Relaxed structures from a DFT study of the asymmetric 78.6° tilt grain boundary about [110], (0 0 1)/(-7 7 2) in CsCl-type RuAl

They can include metastable forms and reference structures, such as a clean host or a free molecule. Learned potentials proposed many of the starting structures, and made any amorphous part.

A form of the boundary (173 Al and 173 Ru atoms), relaxed in r2SCAN:
346
Lattice="4.2186 0 0.0008 0 21.1982 0.0008 2.1018 -9.5484 52.0375" pbc="T T T"
Al 3.164 1.06 0.014
Al 1.055 3.182 0.031
Al 3.164 5.303 0.036
Al 1.055 7.421 0.028
Al 3.164 9.54 0.01
Ru 3.164 15.897 1.447
Ru 1.054 1.072 1.501
Ru 3.164 3.189 1.522
Ru 1.055 5.303 1.531
Ru 3.164 7.415 1.522
Ru 1.055 9.529 1.5
Ru 3.164 11.649 1.476
Ru 1.055 13.77 1.456
Ru 1.055 18.022 1.454
Ru 3.164 20.146 1.474
Al 3.164 13.764 2.942
Al 1.054 15.889 2.928
Al 3.164 18.032 2.934
Al 3.163 1.087 2.994
Al 1.055 3.197 3.016
Al 3.164 5.3 3.024
Al 1.055 7.409 3.015
Al 3.164 9.518 2.993
Al 1.055 11.633 2.967
Al 1.055 20.163 2.96
Ru 3.164 11.625 4.449
Ru 1.054 13.753 4.416
Ru 3.163 15.895 4.397
Ru 1.055 18.033 4.398
Ru 3.164 20.172 4.438
Ru 1.054 1.097 4.491
Ru 3.164 3.208 4.525
Ru 1.054 5.304 4.534
Ru 3.165 7.402 4.519
Ru 1.054 9.503 4.493
Al 1.055 -1.011 5.92
Al 1.055 11.614 5.927
Al 3.164 13.749 5.89
Al 1.054 15.884 5.859
Al 3.164 18.042 5.866
Al 3.163 1.117 5.984
Al 1.055 3.217 6.028
Al 3.163 5.313 6.048
Al 1.056 7.384 6.036
Al 3.163 9.492 5.989
Ru 3.164 15.888 7.312
Ru 1.054 18.039 7.302
Ru 3.164 -1.01 7.39
Ru 3.165 11.614 7.415
Ru 1.054 13.739 7.363
Ru 1.053 1.128 7.5
Ru 1.054 9.485 7.489
Ru 3.165 3.24 7.56
Ru 1.053 5.291 7.592
Ru 3.165 7.392 7.556
Al 1.056 15.875 8.717
Al 3.163 18.006 8.73
Al 1.055 -0.984 8.831
Al 3.163 13.75 8.801
Al 3.163 1.13 8.946
Al 1.055 11.615 8.855
Al 3.164 9.513 8.967
Al 1.055 3.204 9.088
Al 3.163 5.345 9.146
Al 1.056 7.354 9.079
Ru 3.166 15.803 10.24
Ru 1.054 18.084 10.166
Ru 3.165 -0.984 10.335
Ru 3.164 11.715 10.313
Ru 1.053 13.668 10.41
Ru 1.055 9.554 10.485
Ru 1.054 1.073 10.583
Ru 3.163 3.134 10.632
Ru 3.164 7.5 10.622
Ru 1.055 5.251 10.734
Al 1.056 16.069 11.375
Al 3.164 17.99 11.484
Al 1.055 -1.229 11.754
Al 3.165 9.804 11.899
Ru 1.055 11.625 12.017
Ru 3.163 0.98 12.071
Al 1.055 7.377 12.129
Al 1.054 3.193 12.181
Al 3.164 5.446 12.237
Al 3.163 13.16 12.337
Ru 1.054 14.421 12.984
Al 3.164 15.977 13.204
Ru 1.055 17.663 13.248
Ru 3.164 7.942 13.555
Al 3.164 -2.049 13.823
Al 1.055 9.66 13.839
Ru 1.055 -0.576 14.027
Ru 1.056 5.304 13.986
Ru 3.164 11.095 14.076
Ru 1.054 2.098 14.373
Al 3.164 0.684 14.479
Al 1.055 12.494 14.532
Al 3.164 3.574 14.611
Ru 3.164 14.066 14.794
Al 1.055 15.69 15.182
Al 3.165 6.327 15.366
Ru 3.164 17.117 15.413
Ru 1.055 7.781 15.506
Al 1.055 -2.615 15.712
Al 3.164 9.28 15.902
Ru 3.164 -1.19 16.118
Ru 1.054 10.705 16.225
Al 1.055 0.296 16.392
Al 3.163 12.182 16.517
Ru 3.164 1.8 16.6
Al 1.054 3.161 16.737
Ru 1.054 13.689 16.829
Ru 3.164 4.58 17.071
Al 3.164 15.183 17.145
Al 1.055 6.056 17.389
Ru 1.055 16.658 17.491
Ru 3.164 7.45 17.678
Al 3.164 -3.109 17.802
Al 1.054 8.873 17.959
Ru 1.055 -1.627 18.099
Ru 3.164 10.351 18.293
Al 3.164 -0.132 18.405
Al 1.054 11.819 18.58
Ru 1.054 1.31 18.668
Ru 3.164 13.283 18.892
Al 3.163 2.734 18.966
Ru 1.054 4.185 19.134
Al 1.054 14.746 19.2
Al 3.164 5.623 19.485
Ru 3.164 16.206 19.533
Al 1.054 -3.522 19.847
Ru 1.055 7.07 19.778
Ru 3.164 -2.054 20.148
Al 3.164 8.503 20.065
Al 1.055 -0.586 20.433
Ru 1.055 9.959 20.358
Ru 3.164 0.861 20.745
Al 3.164 11.417 20.662
Al 1.055 2.337 21.005
Ru 1.055 12.873 20.962
Ru 3.164 3.773 21.282
Al 3.164 14.327 21.274
Al 1.055 5.2 21.546
Ru 1.055 15.788 21.585
Al 3.164 -3.943 21.893
Ru 3.165 6.656 21.861
Ru 1.055 -2.478 22.197
Al 1.055 8.104 22.151
Ru 3.165 9.554 22.44
Al 3.164 -1.021 22.505
Al 1.055 11.008 22.736
Ru 1.055 0.443 22.789
Ru 3.165 12.462 23.037
Al 3.164 1.905 23.086
Al 1.055 13.916 23.346
Ru 1.055 3.35 23.366
Ru 3.165 15.378 23.647
Al 3.165 4.791 23.654
Ru 1.056 6.238 23.936
Al 1.056 -4.359 23.953
Al 3.165 7.69 24.227
Ru 3.165 -2.9 24.258
Ru 1.056 9.144 24.516
Al 1.055 -1.436 24.56
Al 3.165 10.596 24.811
Ru 3.165 0.021 24.858
Al 1.055 1.476 25.15
Ru 1.056 12.048 25.112
Ru 3.165 2.925 25.449
Al 3.166 13.504 25.411
Al 1.056 4.377 25.736
Ru 1.056 14.966 25.715
Al 3.165 -4.773 26.019
Ru 3.165 5.826 26.019
Ru 5.274 -3.314 26.322
Al 5.275 7.274 26.302
Al 3.165 -1.853 26.626
Ru 3.165 8.726 26.589
Ru 5.274 -0.396 26.925
Al 5.275 10.175 26.888
Al 3.165 1.056 27.227
Ru 3.166 11.631 27.18
Ru 5.275 2.508 27.521
Al 5.275 13.088 27.478
Al 3.165 3.962 27.81
Ru 3.166 14.552 27.779
Ru 5.275 5.414 28.102
Al 5.275 16.011 28.084
Ru 3.166 -3.726 28.39
Al 3.166 6.861 28.383
Al 5.275 -2.265 28.692
Ru 5.275 8.302 28.671
Ru 3.166 -0.81 29
Al 3.166 9.746 28.952
Ru 5.275 11.209 29.249
Al 5.275 0.644 29.302
Al 3.166 12.673 29.532
Ru 3.166 2.097 29.598
Ru 5.276 14.13 29.841
Al 5.275 3.547 29.886
Al 3.166 15.595 30.145
Ru 3.166 4.996 30.176
Ru 5.275 -4.136 30.452
Al 5.276 6.452 30.492
Al 3.166 -2.675 30.763
Ru 3.166 7.879 30.756
Al 5.276 9.314 31.033
Ru 5.276 -1.222 31.075
Ru 3.166 10.791 31.293
Al 3.167 0.235 31.376
Al 5.276 12.237 31.605
Ru 5.276 1.693 31.68
Ru 3.167 13.705 31.889
Al 3.167 3.149 31.973
Al 5.276 15.174 32.19
Ru 5.276 4.582 32.259
Ru 3.167 -4.554 32.505
Al 3.167 6.029 32.552
Al 5.276 -3.094 32.838
Ru 5.276 7.466 32.904
Ru 3.167 -1.631 33.145
Al 3.167 8.917 33.072
Ru 5.276 10.342 33.369
Al 5.276 -0.168 33.457
Al 3.167 11.784 33.633
Ru 3.166 1.301 33.744
Ru 5.276 13.279 33.939
Al 5.276 2.779 34.079
Al 3.167 14.76 34.236
Ru 3.166 4.201 34.359
Ru 5.276 -5.006 34.546
Al 5.276 5.596 34.649
Al 3.167 -3.531 34.892
Ru 3.167 7.072 34.966
Ru 5.276 -2.038 35.208
Al 5.276 8.491 35.3
Ru 3.167 9.852 35.437
Al 3.167 -0.53 35.52
Al 5.276 11.356 35.645
Ru 5.276 0.946 35.812
Ru 3.166 12.841 35.92
Al 3.167 2.371 36.135
Al 5.275 14.267 36.325
Ru 5.276 3.871 36.531
Ru 3.166 -5.465 36.625
Al 3.166 5.324 36.671
Al 5.276 -4.038 36.855
Ru 3.167 -2.414 37.244
Al 3.167 8.078 37.426
Al 5.276 -0.842 37.506
Al 3.167 10.968 37.558
Ru 5.276 9.554 37.664
Ru 3.167 0.557 37.961
Ru 5.276 12.228 38.01
Ru 5.275 6.348 38.051
Al 5.275 1.991 38.199
Al 3.167 13.701 38.215
Ru 3.166 3.709 38.482
Ru 5.276 -6.011 38.789
Al 3.166 -4.325 38.833
Ru 5.276 -2.769 39.053
Al 3.167 -1.508 39.7
Al 3.166 6.205 39.8
Al 5.275 4.275 39.908
Al 5.277 8.458 39.856
Ru 5.276 0.026 40.02
Ru 3.168 10.672 39.967
Al 3.166 1.848 40.138
Al 5.276 12.88 40.283
Al 3.167 -6.339 40.553
Al 5.274 -4.418 40.662
Ru 5.276 6.4 41.304
Ru 3.166 4.151 41.415
Ru 3.167 8.518 41.406
Ru 5.277 10.579 41.455
Ru 5.277 -2.016 41.627
Ru 5.275 2.097 41.553
Ru 3.167 -0.063 41.724
Ru 3.166 12.635 41.703
Ru 3.165 -4.152 41.797
Ru 5.276 -6.432 41.871
Al 3.167 6.307 42.891
Al 5.276 8.448 42.949
Al 5.275 4.298 42.958
Al 3.166 2.138 43.07
Al 3.168 10.521 43.091
Al 3.167 -2.098 43.236
Al 5.275 0.037 43.183
Al 5.276 12.636 43.207
Al 3.167 -6.355 43.308
Al 5.275 -4.223 43.32
Ru 5.277 6.361 44.446
Ru 5.276 2.167 44.549
Ru 3.165 4.26 44.481
Ru 3.166 8.411 44.477
Ru 5.277 10.524 44.538
Ru 3.166 0.038 44.623
Ru 3.166 12.661 44.648
Ru 5.276 -6.387 44.735
Ru 3.166 -4.236 44.726
Ru 5.276 -2.088 44.674
Al 3.167 2.159 46.049
Al 5.275 4.268 46.001
Al 3.168 6.339 45.989
Al 5.275 8.435 46.01
Al 3.166 -2.097 46.148
Al 5.275 0.038 46.11
Al 3.167 10.535 46.054
Al 5.275 12.662 46.117
Al 3.167 -6.391 46.172
Al 5.276 -4.232 46.179
Ru 5.277 2.148 47.545
Ru 3.166 4.249 47.519
Ru 5.277 6.347 47.504
Ru 3.166 8.444 47.512
Ru 5.276 10.555 47.546
Ru 3.166 -8.52 47.599
Ru 5.276 -6.381 47.64
Ru 3.167 -4.244 47.64
Ru 5.276 -2.101 47.622
Ru 3.166 0.026 47.588
Al 3.167 2.134 49.045
Al 5.275 4.243 49.022
Al 3.167 6.352 49.013
Al 5.275 8.455 49.021
Al 3.167 10.564 49.043
Al 5.276 -8.511 49.078
Al 3.166 -6.38 49.104
Al 5.276 -4.237 49.109
Al 3.167 -2.112 49.096
Al 5.275 0.018 49.071
Ru 5.276 2.122 50.537
Ru 3.166 4.237 50.516
Ru 5.276 6.349 50.507
Ru 3.166 8.463 50.515
Ru 5.276 10.58 50.536
Ru 3.167 -8.495 50.563
Ru 5.276 -6.37 50.584
Ru 3.166 -4.246 50.59
Ru 5.276 -2.119 50.582
Ru 3.166 0.002 50.561
Al 3.166 2.111 52.028
Al 5.276 4.231 52.009
Al 3.166 6.349 52.001
Al 5.276 8.47 52.006
Al 3.167 10.592 52.024

A form of the boundary (169 Al and 169 Ru atoms), relaxed in r2SCAN:
338
Lattice="4.2186 0 0.0008 0 21.1982 0.0111 2.102 3.5078 50.8376" pbc="T T T"
Ru 1.055 11.667 0.019
Ru 3.165 13.8 0.049
Ru 3.164 18.038 0.046
Ru 1.055 20.145 0.017
Ru 1.055 15.925 0.058
Al 1.054 5.27 1.43
Al 3.163 7.401 1.426
Al 1.054 1.041 1.483
Al 3.164 3.15 1.451
Al 1.054 9.544 1.456
Al 3.164 11.685 1.498
Al 1.055 13.815 1.536
Al 3.164 15.928 1.549
Al 1.055 18.033 1.543
Al 3.165 20.136 1.516
Ru 1.054 3.143 2.938
Ru 3.164 5.272 2.903
Ru 1.053 7.408 2.892
Ru 3.163 9.55 2.916
Ru 3.163 1.029 2.984
Ru 1.054 11.693 2.973
Ru 3.165 13.822 3.028
Ru 1.055 20.129 3.025
Ru 1.055 15.934 3.055
Ru 3.164 18.032 3.053
Al 3.164 3.132 4.425
Al 1.054 5.261 4.376
Al 3.163 7.412 4.358
Al 1.054 9.563 4.386
Al 1.054 1.021 4.484
Al 3.164 11.707 4.452
Al 1.055 13.837 4.518
Al 3.164 20.113 4.54
Al 3.164 15.943 4.564
Al 1.055 18.035 4.569
Ru 3.164 5.267 5.834
Ru 1.054 7.405 5.8
Ru 3.163 9.56 5.83
Ru 1.055 3.132 5.905
Ru 1.055 11.707 5.926
Ru 3.163 1.016 5.984
Ru 3.163 13.84 6.04
Ru 1.055 15.956 6.09
Ru 3.164 18.034 6.112
Ru 1.055 20.124 6.066
Al 3.163 7.414 7.242
Al 1.055 5.264 7.282
Al 1.054 9.55 7.264
Al 3.164 3.14 7.384
Al 3.163 11.706 7.382
Al 1.054 1.032 7.494
Al 1.054 13.836 7.483
Al 3.163 15.934 7.614
Al 3.164 20.119 7.611
Al 1.055 18.055 7.65
Ru 1.054 7.402 8.681
Ru 3.163 9.561 8.728
Ru 3.164 5.296 8.754
Ru 1.055 3.188 8.86
Ru 1.054 11.722 8.887
Ru 3.164 1.081 8.99
Ru 3.164 13.783 9.115
Ru 1.052 15.853 9.147
Ru 1.055 20.165 9.13
Ru 3.165 17.994 9.236
Al 3.164 7.44 10.059
Al 1.054 9.458 10.055
Al 1.055 5.334 10.172
Al 3.163 3.292 10.333
Al 3.163 11.478 10.279
Al 1.054 1.181 10.464
Ru 1.056 13.715 10.611
Al 3.164 20.214 10.64
Al 3.161 15.922 10.68
Al 1.055 18.13 10.714
Ru 3.165 5.557 11.67
Ru 1.054 7.443 11.654
Ru 3.163 9.271 11.791
Ru 1.053 3.43 11.855
Ru 3.163 1.343 11.975
Ru 1.055 20.407 12.116
Al 1.054 10.78 12.297
Ru 3.164 12.194 12.545
Ru 3.165 17.953 12.465
Ru 3.164 14.835 12.89
Al 1.055 13.436 13.02
Al 1.055 16.21 13.082
Al 3.163 3.679 13.192
Ru 1.055 5.619 13.301
Al 1.054 1.359 13.484
Al 3.164 7.289 13.572
Al 1.055 18.761 13.721
Al 3.164 20.677 13.656
Ru 1.055 8.705 13.88
Al 3.164 10.176 14.23
Ru 1.055 11.575 14.638
Ru 3.164 1.948 14.875
Al 3.164 13.067 14.917
Al 1.054 3.704 15.097
Ru 1.055 14.589 15.128
Ru 3.164 5.205 15.233
Al 3.164 15.949 15.237
Ru 1.055 20.602 15.452
Ru 1.055 17.398 15.597
Al 1.055 6.738 15.662
Ru 3.164 8.201 15.928
Al 3.164 18.88 15.894
Al 1.055 9.649 16.326
Ru 3.165 11.136 16.609
Al 3.164 21.637 16.71
Ru 1.055 1.902 16.805
Al 1.055 12.641 16.922
Al 3.164 3.402 17.135
Ru 3.165 14.091 17.183
Ru 1.054 4.845 17.397
Al 1.055 15.518 17.484
Ru 3.165 16.995 17.632
Al 3.164 6.299 17.664
Ru 1.055 7.762 18.029
Al 1.055 18.399 17.974
Al 3.164 9.228 18.32
Ru 3.164 19.828 18.277
Al 1.055 21.319 18.625
Ru 1.055 10.714 18.658
Ru 3.164 1.553 18.939
Al 3.164 12.19 18.935
Al 1.055 2.996 19.175
Ru 1.055 13.637 19.255
Ru 3.164 4.46 19.488
Al 3.164 15.119 19.509
Al 1.055 5.897 19.78
Ru 1.055 16.546 19.793
Ru 3.164 7.358 20.077
Al 3.164 17.965 20.074
Ru 1.055 19.437 20.333
Al 1.055 8.817 20.391
Ru 3.165 10.288 20.687
Al 3.164 20.882 20.685
Al 1.055 11.75 21.008
Ru 1.055 22.348 20.99
Al 3.164 2.603 21.283
Ru 3.165 13.215 21.292
Ru 1.055 4.044 21.565
Al 1.055 14.68 21.59
Al 3.165 5.497 21.859
Ru 3.165 16.12 21.877
Ru 1.056 6.95 22.156
Al 1.055 17.582 22.154
Al 3.165 8.407 22.444
Ru 3.165 19.02 22.444
Al 1.055 20.46 22.731
Ru 1.056 9.865 22.754
Al 3.165 11.329 23.053
Ru 3.165 21.926 23.053
Al 1.056 2.187 23.354
Ru 1.056 12.79 23.356
Ru 3.165 3.636 23.647
Al 3.165 14.249 23.657
Al 1.056 5.085 23.934
Ru 1.055 15.706 23.947
Ru 3.165 6.54 24.224
Al 3.164 17.159 24.239
Al 1.056 7.991 24.525
Ru 1.055 18.608 24.532
Ru 3.166 9.448 24.815
Al 3.165 20.052 24.819
Al 1.056 10.905 25.118
Ru 1.056 21.508 25.115
Al 3.165 1.767 25.418
Ru 3.165 12.366 25.418
Ru 5.275 3.225 25.72
Al 5.275 13.827 25.717
Al 3.166 4.681 26.016
Ru 3.165 15.284 26.021
Ru 5.276 6.125 26.304
Al 5.275 16.741 26.311
Al 3.166 7.573 26.596
Ru 3.165 18.192 26.611
Ru 5.276 9.027 26.889
Al 5.275 19.648 26.901
Al 3.166 10.484 27.179
Ru 3.165 21.097 27.188
Ru 5.275 11.942 27.479
Al 5.275 22.546 27.481
Ru 3.166 2.807 27.782
Al 3.166 13.404 27.783
Al 5.275 4.273 28.104
Ru 5.275 14.867 28.081
Ru 3.166 5.713 28.391
Al 3.165 16.325 28.391
Al 5.275 7.151 28.681
Ru 5.275 17.783 28.679
Ru 3.166 8.613 28.958
Al 3.166 19.236 28.976
Al 5.275 10.052 29.245
Ru 5.276 20.689 29.271
Ru 3.166 11.518 29.543
Al 3.166 22.13 29.553
Ru 5.276 2.385 29.846
Al 5.275 12.983 29.827
Ru 3.166 14.444 30.149
Al 3.167 3.851 30.15
Al 5.276 15.915 30.445
Ru 5.276 5.295 30.502
Al 3.167 6.768 30.761
Ru 3.166 17.375 30.759
Ru 5.276 8.186 31.042
Al 5.276 18.836 31.055
Al 3.167 9.613 31.326
Ru 3.167 20.273 31.348
Ru 5.276 11.096 31.58
Al 5.276 21.737 31.661
Al 3.167 12.543 31.9
Ru 3.167 23.179 31.896
Al 5.276 3.413 32.21
Ru 5.276 14.019 32.178
Al 3.167 15.504 32.515
Ru 3.167 4.904 32.558
Ru 5.276 16.971 32.807
Al 5.276 6.333 32.861
Ru 3.166 7.738 33.204
Al 3.167 18.434 33.172
Al 5.275 9.214 33.351
Ru 5.277 19.888 33.439
Ru 3.166 10.641 33.652
Al 3.167 21.331 33.701
Al 5.275 12.092 33.914
Ru 5.276 22.83 34.031
Al 3.166 3.096 34.125
Ru 3.166 13.597 34.226
Al 5.276 15.084 34.51
Al 3.166 5.853 34.942
Ru 3.167 16.532 34.907
Ru 5.276 7.335 35.238
Al 5.276 17.994 35.173
Ru 5.276 4.131 35.384
Al 3.167 8.783 35.598
Ru 3.167 19.528 35.602
Ru 5.276 10.144 35.707
Al 5.276 21.029 35.738
Al 3.167 11.666 35.918
Ru 3.167 22.785 35.961
Ru 5.276 13.158 36.197
Al 3.166 14.556 36.605
Ru 5.276 16.027 36.956
Al 5.276 5.972 37.114
Al 3.167 4.056 37.18
Al 3.166 17.444 37.263
Al 5.276 23.374 37.352
Ru 5.275 19.114 37.534
Al 3.168 21.054 37.643
Al 5.276 8.523 37.754
Al 5.276 11.297 37.816
Ru 3.167 9.897 37.946
Ru 3.166 12.538 38.291
Ru 3.166 6.78 38.37
Al 5.276 13.952 38.538
Ru 5.276 4.326 38.719
Ru 3.168 23.389 38.86
Ru 3.167 15.462 39.044
Ru 5.277 21.302 38.981
Ru 5.277 17.29 39.181
Ru 3.166 19.175 39.166
Al 5.276 6.602 40.121
Al 3.167 4.518 40.195
Al 3.169 8.811 40.155
Ru 5.275 11.018 40.224
Al 5.276 23.552 40.372
Al 3.167 21.441 40.503
Al 3.167 13.255 40.556
Al 5.275 19.399 40.663
Al 5.277 15.274 40.78
Al 3.167 17.293 40.777
Ru 3.166 6.738 41.599
Ru 5.276 4.568 41.705
Ru 5.279 8.879 41.688
Ru 3.166 10.949 41.72
Ru 3.167 23.652 41.845
Ru 5.276 13.01 41.948
Ru 5.276 21.545 41.975
Ru 3.168 15.171 42.107
Ru 3.166 19.437 42.082
Ru 5.277 17.331 42.154
Al 3.167 4.613 43.225
Al 5.276 6.677 43.185
Al 3.168 8.799 43.222
Al 5.276 23.7 43.342
Al 5.276 10.897 43.352
Al 3.167 13.027 43.454
Al 3.167 21.592 43.451
Al 5.277 15.183 43.571
Al 3.167 17.319 43.593
Al 5.276 19.469 43.553
Ru 3.167 6.699 44.724
Ru 5.276 8.776 44.745
Ru 5.276 4.609 44.769
Ru 3.167 10.892 44.795
Ru 5.276 13.025 44.909
Ru 5.276 21.6 44.931
Ru 3.167 23.717 44.851
Ru 3.168 15.173 45.005
Ru 5.277 17.327 45.035
Ru 3.167 19.466 45.001
Al 3.166 4.62 46.296
Al 5.276 6.698 46.267
Al 3.166 8.789 46.271
Al 5.276 10.895 46.317
Al 3.167 13.025 46.383
Al 5.277 15.17 46.449
Al 3.167 21.6 46.41
Al 5.277 23.712 46.351
Al 3.168 17.32 46.478
Al 5.276 19.471 46.46
Ru 5.275 4.604 47.81
Ru 3.166 6.701 47.782
Ru 5.275 8.798 47.78
Ru 3.166 10.91 47.808
Ru 5.276 13.04 47.863
Ru 3.168 15.183 47.919
Ru 5.277 17.325 47.943
Ru 3.167 19.461 47.933
Ru 5.276 21.589 47.897
Ru 3.167 23.704 47.851
Al 3.166 4.597 49.319
Al 5.276 6.7 49.292
Al 3.167 8.804 49.286
Al 5.275 10.918 49.3
Al 3.167 13.048 49.337
Al 5.277 15.188 49.379
Al 3.168 17.332 49.41
Al 5.277 19.463 49.405
Al 3.167 21.582 49.384
Al 5.277 23.691 49.353
Ru 5.276 4.587 50.818
Ru 3.167 6.695 50.79
Ru 5.276 8.807 50.778
Ru 3.166 10.932 50.786
Ru 5.276 13.066 50.816
